Relaxed structures: P4/mmm CoPt(001) on Pmc21 AlGaN2(100) [wurtzite (11-20)]

4 cells of CoPt(001) on 1 of AlGaN2(100), with [010] along [001]; the film is strained by +1.7% and −4.8% in the plane and +1.7% along its normal. The learned potential PET-MAD placed the film on the substrate, for up to three pairs of terminations. DFT then relaxed up to 6 Å on each side of the interface, with the rest of the substrate held and the rest of the film rigid, and the same atoms of each slab alone.

The interface (12 Al, 16 Co, 12 Ga, 24 N and 16 Pt atoms), relaxed in r2SCAN+rVV10:
80
Lattice="5.0877 0 0 0 5.4351 0 0 0 46.08" pbc="T T F"
N 3.234 1.844 6.932
N 0.689 3.591 6.932
Al 4.994 1.993 7.143
Al 2.449 3.441 7.147
Ga 2.554 0.9 8.448
Ga 0.01 4.534 8.449
N 0.597 0.937 8.5
N 3.14 4.497 8.502
Al 0.003 1.819 10.09
N 3.195 1.841 10.066
N 0.65 3.593 10.066
Al 2.546 3.615 10.091
N 0.588 0.94 11.643
Ga 2.547 0.913 11.64
Ga 0.003 4.521 11.64
N 3.132 4.494 11.644
Al 0 1.816 13.209
N 3.199 1.854 13.209
N 0.655 3.581 13.209
Al 2.544 3.619 13.209
N 0.58 0.944 14.779
Ga 2.542 0.915 14.779
N 3.124 4.491 14.779
Ga 5.086 4.52 14.779
Al 0 1.816 16.35
N 3.199 1.854 16.35
N 0.655 3.581 16.35
Al 2.544 3.619 16.35
N 0.58 0.944 17.921
Ga 2.542 0.915 17.921
N 3.124 4.491 17.921
Ga 5.086 4.52 17.921
Al 5.082 1.821 19.487
N 3.193 1.851 19.481
N 0.65 3.586 19.481
Al 2.539 3.616 19.488
Ga 2.527 0.902 21.032
Ga 5.071 4.535 21.032
N 0.574 0.95 21.058
N 3.119 4.488 21.058
N 3.196 1.845 22.581
Al 5.082 1.841 22.639
N 0.652 3.592 22.581
Al 2.538 3.596 22.639
Ga 2.56 0.876 24.108
Ga 0.015 4.562 24.107
N 0.557 0.98 24.202
N 3.101 4.458 24.202
Co 4.059 1.413 25.995
Co 1.412 1.545 26.031
Co 3.955 3.897 26.032
Co 1.516 4.028 25.996
Pt 2.741 0.044 27.824
Pt 0.197 5.397 27.824
Pt 0.173 2.699 27.927
Pt 2.717 2.742 27.928
Co 1.447 1.329 29.777
Co 4.006 1.34 29.765
Co 1.462 4.101 29.765
Co 3.99 4.113 29.777
Pt 0.178 0.003 31.662
Pt 2.722 0.003 31.662
Pt 0.178 2.721 31.662
Pt 2.722 2.721 31.662
Co 1.45 1.362 33.549
Co 3.994 1.362 33.549
Co 1.45 4.079 33.549
Co 3.994 4.079 33.549
Pt 0.178 0.003 35.436
Pt 2.722 0.003 35.436
Pt 0.178 2.721 35.436
Pt 2.722 2.721 35.436
Co 1.45 1.362 37.323
Co 3.994 1.362 37.323
Co 1.45 4.079 37.323
Co 3.994 4.079 37.323
Pt 0.178 0.003 39.21
Pt 2.722 0.003 39.21
Pt 0.178 2.721 39.21
Pt 2.722 2.721 39.21

The strained slab of P4/mmm CoPt(001) alone (16 Co and 16 Pt atoms), relaxed in r2SCAN+rVV10:
32
Lattice="5.0877 0 0 0 5.4351 0 0 0 26.88" pbc="T T F"
Co 1.445 1.362 6.851
Co 3.989 1.362 6.851
Co 1.445 4.08 6.851
Co 3.989 4.08 6.851
Pt 0.173 0.003 8.705
Pt 2.717 0.003 8.705
Pt 0.173 2.721 8.705
Pt 2.717 2.721 8.705
Co 1.445 1.362 10.597
Co 3.989 1.362 10.597
Co 1.445 4.08 10.597
Co 3.989 4.08 10.597
Pt 0.173 0.003 12.496
Pt 2.717 0.003 12.496
Pt 0.173 2.721 12.496
Pt 2.717 2.721 12.496
Co 1.445 1.362 14.383
Co 3.989 1.362 14.383
Co 1.445 4.08 14.383
Co 3.989 4.08 14.383
Pt 0.173 0.003 16.271
Pt 2.717 0.003 16.271
Pt 0.173 2.721 16.271
Pt 2.717 2.721 16.271
Co 1.445 1.362 18.158
Co 3.989 1.362 18.158
Co 1.445 4.08 18.158
Co 3.989 4.08 18.158
Pt 0.173 0.003 20.045
Pt 2.717 0.003 20.045
Pt 0.173 2.721 20.045
Pt 2.717 2.721 20.045

The interface (12 Al, 16 Co, 12 Ga, 24 N and 16 Pt atoms), relaxed in r2SCAN+rVV10:
80
Lattice="5.0877 0 0 0 5.4351 0 0 0 46.08" pbc="T T F"
N 0.616 0.947 6.92
N 3.158 4.485 6.92
Ga 2.424 0.736 7.1
Ga 4.968 4.695 7.1
Al 0.004 1.836 8.428
Al 2.545 3.597 8.427
N 3.204 1.845 8.453
N 0.656 3.588 8.454
N 0.579 0.953 10.03
N 3.122 4.481 10.029
Ga 2.541 0.906 10.053
Ga 5.083 4.528 10.054
N 3.194 1.85 11.603
Al 5.086 1.818 11.604
N 0.649 3.585 11.603
Al 2.541 3.617 11.604
N 0.58 0.944 13.172
Ga 2.542 0.915 13.172
N 3.124 4.491 13.172
Ga 5.086 4.52 13.172
Al 0 1.816 14.743
N 3.199 1.854 14.743
N 0.655 3.581 14.743
Al 2.544 3.619 14.743
N 0.58 0.944 16.314
Ga 2.542 0.915 16.314
N 3.124 4.491 16.314
Ga 5.086 4.52 16.314
Al 0 1.816 17.884
N 3.199 1.854 17.884
N 0.655 3.581 17.884
Al 2.544 3.619 17.884
N 0.584 0.941 19.444
N 3.128 4.494 19.444
Ga 2.541 0.912 19.452
Ga 5.085 4.523 19.452
N 3.194 1.843 21.025
Al 5.084 1.826 20.998
N 0.65 3.592 21.025
Al 2.54 3.609 20.999
N 0.594 0.948 22.553
Ga 2.544 0.888 22.612
Ga 0 4.548 22.612
N 3.138 4.487 22.553
Al 5.073 1.883 24.048
Al 2.529 3.554 24.048
N 3.207 1.831 24.156
N 0.664 3.606 24.156
Co 3.833 1.143 26.012
Co 1.29 4.299 26.011
Co 1.329 1.292 26.079
Co 3.872 4.15 26.079
Pt 0.059 2.682 27.842
Pt 2.603 2.761 27.842
Pt 2.592 0.025 27.985
Pt 0.049 5.418 27.985
Co 1.329 1.392 29.812
Co 3.861 1.411 29.808
Co 1.317 4.032 29.808
Co 3.873 4.051 29.812
Pt 0.052 0.004 31.7
Pt 2.596 0.004 31.7
Pt 0.052 2.721 31.7
Pt 2.596 2.721 31.7
Co 1.324 1.363 33.587
Co 3.868 1.363 33.587
Co 1.324 4.08 33.587
Co 3.868 4.08 33.587
Pt 0.052 0.004 35.474
Pt 2.596 0.004 35.474
Pt 0.052 2.721 35.474
Pt 2.596 2.721 35.474
Co 1.324 1.363 37.361
Co 3.868 1.363 37.361
Co 1.324 4.08 37.361
Co 3.868 4.08 37.361
Pt 0.052 0.004 39.248
Pt 2.596 0.004 39.248
Pt 0.052 2.721 39.248
Pt 2.596 2.721 39.248

The interface (12 Al, 16 Co, 12 Ga, 24 N and 16 Pt atoms), relaxed in r2SCAN+rVV10:
80
Lattice="5.0877 0 0 0 5.4351 0 0 0 46.08" pbc="T T F"
N 0.616 0.947 6.777
N 3.158 4.485 6.777
Ga 2.424 0.736 6.957
Ga 4.968 4.695 6.957
Al 0.004 1.836 8.285
N 3.204 1.845 8.31
N 0.656 3.588 8.311
Al 2.545 3.597 8.284
Ga 2.541 0.906 9.91
N 0.579 0.953 9.887
N 3.122 4.481 9.886
Ga 5.083 4.528 9.911
N 3.194 1.85 11.46
Al 5.086 1.818 11.462
N 0.649 3.585 11.46
Al 2.541 3.617 11.461
N 0.58 0.944 13.029
Ga 2.542 0.915 13.029
N 3.124 4.491 13.029
Ga 5.086 4.52 13.029
Al 0 1.816 14.6
N 3.199 1.854 14.6
N 0.655 3.581 14.6
Al 2.544 3.619 14.6
N 0.58 0.944 16.171
Ga 2.542 0.915 16.171
N 3.124 4.491 16.171
Ga 5.086 4.52 16.171
Al 0 1.816 17.742
N 3.199 1.854 17.742
N 0.655 3.581 17.742
Al 2.544 3.619 17.742
N 0.591 0.943 19.306
Ga 2.548 0.913 19.31
Ga 0.004 4.523 19.31
N 3.134 4.494 19.305
Al 0.012 1.826 20.869
N 3.21 1.845 20.878
N 0.666 3.592 20.878
Al 2.556 3.611 20.869
N 0.621 0.943 22.426
N 3.164 4.495 22.426
Ga 2.559 0.887 22.453
Ga 0.015 4.551 22.453
Al 0.041 1.862 23.945
N 3.28 1.856 23.929
N 0.736 3.582 23.929
Al 2.585 3.576 23.945
Pt 3.289 1.331 26.019
Pt 0.745 4.111 26.019
Pt 0.765 1.359 26.242
Pt 3.309 4.082 26.241
Co 4.596 0.026 27.983
Co 2.049 2.734 27.984
Co 4.593 2.708 27.984
Co 2.052 5.416 27.983
Pt 3.325 1.347 29.872
Pt 0.782 1.378 29.89
Pt 0.781 4.095 29.872
Pt 3.326 4.064 29.89
Co 2.051 0.003 31.765
Co 4.595 0.003 31.765
Co 2.051 2.721 31.765
Co 4.595 2.721 31.765
Pt 0.779 1.362 33.653
Pt 3.323 1.362 33.653
Pt 0.779 4.08 33.653
Pt 3.323 4.08 33.653
Co 2.051 0.003 35.539
Co 4.595 0.003 35.539
Co 2.051 2.721 35.539
Co 4.595 2.721 35.539
Pt 0.779 1.362 37.427
Pt 3.323 1.362 37.427
Pt 0.779 4.08 37.427
Pt 3.323 4.08 37.427
Co 2.051 0.003 39.314
Co 4.595 0.003 39.314
Co 2.051 2.721 39.314
Co 4.595 2.721 39.314

The strained slab of P4/mmm CoPt(001) alone (16 Co and 16 Pt atoms), relaxed in r2SCAN+rVV10:
32
Lattice="5.0877 0 0 0 5.4351 0 0 0 26.88" pbc="T T F"
Pt 0.798 1.363 6.877
Pt 3.342 1.363 6.877
Pt 0.798 4.08 6.877
Pt 3.342 4.08 6.877
Co 2.07 0.004 8.687
Co 4.614 0.004 8.687
Co 2.07 2.722 8.687
Co 4.614 2.722 8.687
Pt 0.798 1.363 10.622
Pt 3.342 1.363 10.622
Pt 0.798 4.08 10.622
Pt 3.342 4.08 10.622
Co 2.07 0.004 12.496
Co 4.614 0.004 12.496
Co 2.07 2.722 12.496
Co 4.614 2.722 12.496
Pt 0.798 1.363 14.383
Pt 3.342 1.363 14.383
Pt 0.798 4.08 14.383
Pt 3.342 4.08 14.383
Co 2.07 0.004 16.271
Co 4.614 0.004 16.271
Co 2.07 2.722 16.271
Co 4.614 2.722 16.271
Pt 0.798 1.363 18.158
Pt 3.342 1.363 18.158
Pt 0.798 4.08 18.158
Pt 3.342 4.08 18.158
Co 2.07 0.004 20.045
Co 4.614 0.004 20.045
Co 2.07 2.722 20.045
Co 4.614 2.722 20.045
